Relaxed structures: FrPdH2

In FrPdH2, a fraction x of the Pd atoms was replaced by Pt. Every composition used one cell of 8 atoms with 2 of these sites, and the atoms and the lattice relaxed.

FrPdH2 (Cmcm), relaxed in PBEsol (our DFT code):
{"group": "Cmcm", "cell": {"a": 5.788, "b": 11.361, "c": 5.407}, "sites": [["Fr", "4c", 0, 0.1514, 0.75], ["H", "8f", 0, 0.4014, 0.0048], ["Pd", "4c", 0, 0.4945, 0.75]]}

FrPdH2 (Cmcm), relaxed in r2SCAN-L (VASP):
{"group": "Cmcm", "cell": {"a": 5.859, "b": 11.493, "c": 5.481}, "sites": [["Fr", "4c", 0, 0.1529, 0.75], ["H", "8f", 0, 0.4021, 0.0062], ["Pd", "4c", 0, 0.4925, 0.75]]}

FrPdH2 (Cmcm), relaxed in HSE06 (our DFT code):
{"group": "Cmcm", "cell": {"a": 5.918, "b": 11.72, "c": 5.486}, "sites": [["Fr", "4c", 0, 0.1539, 0.75], ["H", "8f", 0, 0.4063, 0.0027], ["Pd", "4c", 0, 0.496, 0.75]]}

FrPdH2 (Cmcm), relaxed in HISS (our DFT code):
{"group": "Cmcm", "cell": {"a": 5.886, "b": 11.634, "c": 5.487}, "sites": [["Fr", "4c", 0, 0.1543, 0.75], ["H", "8f", 0, 0.4063, 0.0022], ["Pd", "4c", 0, 0.4962, 0.75]]}

Fr2PdPtH4 (Amm2), relaxed in PBEsol (our DFT code):
{"group": "Amm2", "cell": {"a": 5.39, "b": 5.793, "c": 11.374}, "sites": [["Fr", "2a", 0, 0, 0.8521], ["Fr", "2b", 0.5, 0, 0.1487], ["H", "4c", 0.258, 0, 0.3978], ["H", "4c", 0.2734, 0, 0.6], ["Pd", "2a", 0, 0, 0.5128], ["Pt", "2b", 0.5, 0, 0.4909]]}

Fr2PdPtH4 (Amm2), relaxed in r2SCAN-L (VASP):
{"group": "Amm2", "cell": {"a": 5.413, "b": 5.722, "c": 11.868}, "sites": [["Fr", "2a", 0, 0, 0.8574], ["Fr", "2b", 0.5, 0, 0.1509], ["H", "4c", 0.2706, 0, 0.392], ["H", "4c", 0.2924, 0, 0.5959], ["Pd", "2a", 0, 0, 0.5338], ["Pt", "2b", 0.5, 0, 0.482]]}

Fr2PdPtH4 (Amm2), relaxed in HSE06 (our DFT code):
{"group": "Amm2", "cell": {"a": 5.431, "b": 5.697, "c": 12.11}, "sites": [["Fr", "2a", 0, 0, 0.8604], ["Fr", "2b", 0.5, 0, 0.1512], ["H", "4c", 0.2817, 0, 0.3905], ["H", "4c", 0.2968, 0, 0.5926], ["Pd", "2a", 0, 0, 0.5402], ["Pt", "2b", 0.5, 0, 0.4819]]}

Fr2PdPtH4 (Amm2), relaxed in HISS (our DFT code):
{"group": "Amm2", "cell": {"a": 5.439, "b": 5.611, "c": 12.153}, "sites": [["Fr", "2a", 0, 0, 0.8645], ["Fr", "2b", 0.5, 0, 0.1534], ["H", "4c", 0.2872, 0, 0.3879], ["H", "4c", 0.3006, 0, 0.5904], ["Pd", "2a", 0, 0, 0.5454], ["Pt", "2b", 0.5, 0, 0.48]]}

FrPtH2 (Cmcm), relaxed in PBEsol (our DFT code):
{"group": "Cmcm", "cell": {"a": 5.846, "b": 11.511, "c": 5.349}, "sites": [["Fr", "4c", 0, 0.1478, 0.75], ["H", "8f", 0, 0.4007, 0.0084], ["Pt", "4c", 0, 0.4883, 0.75]]}

FrPtH2 (Cmcm), relaxed in r2SCAN-L (VASP):
{"group": "Cmcm", "cell": {"a": 5.846, "b": 11.741, "c": 5.389}, "sites": [["Fr", "4c", 0, 0.1484, 0.75], ["H", "8f", 0, 0.4014, 0.0129], ["Pt", "4c", 0, 0.4806, 0.75]]}

FrPtH2 (Cmcm), relaxed in HSE06 (our DFT code):
{"group": "Cmcm", "cell": {"a": 6.029, "b": 11.819, "c": 5.421}, "sites": [["Fr", "4c", 0, 0.1512, 0.75], ["H", "8f", 0, 0.4062, 0.0054], ["Pt", "4c", 0, 0.4923, 0.75]]}

FrPtH2 (Cmcm), relaxed in HISS (our DFT code):
{"group": "Cmcm", "cell": {"a": 6.009, "b": 11.721, "c": 5.419}, "sites": [["Fr", "4c", 0, 0.1522, 0.75], ["H", "8f", 0, 0.4064, 0.0048], ["Pt", "4c", 0, 0.4929, 0.75]]}
